Relaxed structures from a DFT study of these cases:
- bulk wurtzite Al0.67Sc0.33N; ordered alloy with zigzag chains of the rarer cation, at -1% biaxial strain in its (0001) plane
- bulk rock-salt TiN; stress-free
- a shorted capacitor of wurtzite Al0.67Sc0.33N (0001) between Ti-ended TiN(111) electrodes; 8 cation planes thick, ordered alloy with zigzag chains of the rarer cation, at -1% biaxial strain, rock-salt TiN strained to fit the film, abrupt single-domain model

They can include metastable forms, forms that only their symmetry keeps from distorting, and reference structures, such as a clean host or a free molecule. Many lattices were held, and may come from another functional. Learned potentials proposed many of the starting structures, and made any amorphous part.

A periodic stack of film and electrode (16 Al, 36 N, 8 Sc and 16 Ti atoms), relaxed in r2SCAN+rVV10 with its third lattice vector free:
76
Lattice="5.5801 0 0 -2.79 4.856 0 -2.5864 0.0113 30.2458" pbc="T T T"
N 2.932 1.815 1.768
N 0.143 3.035 1.773
N -2.924 4.852 2.09
Sc -0.826 4.853 2.314
Al -0.916 1.669 2.488
Al 1.875 3.179 2.489
N -1 1.779 4.339
N 1.79 3.071 4.34
N -0.74 4.853 4.459
Sc -2.812 4.853 4.859
Al 2.823 1.648 4.982
Al 0.033 3.202 4.981
N 2.893 1.753 6.849
N 0.103 3.099 6.848
N -2.906 4.854 6.996
Sc -0.854 4.854 7.443
Al -0.917 1.654 7.481
Al 1.873 3.198 7.481
N -0.993 1.755 9.356
N 1.797 3.098 9.356
N -0.775 4.854 9.563
Al 2.823 1.664 10.005
Al 0.033 3.188 10.006
Sc -2.837 4.854 9.972
N 2.903 1.764 11.875
N 0.113 3.09 11.875
N -2.907 4.854 12.099
Al -0.92 1.671 12.534
Al 1.87 3.183 12.535
Sc -0.83 4.855 12.476
N -1.006 1.776 14.4
N 1.784 3.076 14.401
N -0.754 4.854 14.604
Sc -2.839 4.854 14.951
Al 2.822 1.665 15.064
Al 0.032 3.187 15.065
N 2.893 1.779 16.943
N 0.102 3.073 16.944
N -2.963 4.855 17.034
Sc -0.888 4.855 17.549
Al -0.923 1.636 17.582
Al 1.868 3.217 17.579
Ti -3.62 4.847 20.114
Ti -2.275 2.404 20.16
Ti 0.527 2.444 20.163
Ti -0.855 4.851 20.321
N -2.233 0.806 21.396
N 0.523 0.82 21.394
N -3.654 3.24 21.383
N -0.872 3.218 21.402
Ti -0.862 1.615 22.64
Ti 1.929 1.626 22.649
Ti -2.266 4.047 22.643
Ti 0.54 4.043 22.647
N -2.258 2.429 23.946
N -3.655 4.856 23.941
N -0.863 4.855 23.947
N 0.53 2.425 23.954
Ti -2.256 0.806 25.247
Ti 0.522 0.797 25.246
Ti -3.653 3.242 25.247
Ti -0.871 3.233 25.238
N -0.849 1.612 26.504
N 1.915 1.619 26.466
N -2.271 4.036 26.498
N 0.528 4.075 26.478
Ti -2.265 2.405 27.681
Ti 0.541 2.492 27.684
Ti -3.646 4.855 27.746
Ti -0.877 4.862 27.676
N 1.912 1.773 29.332
N -0.887 3.088 29.31
N -3.416 4.86 29.932
Al 0.179 1.655 30.172
Al -2.617 3.204 30.179
Sc 0.113 4.858 30.192
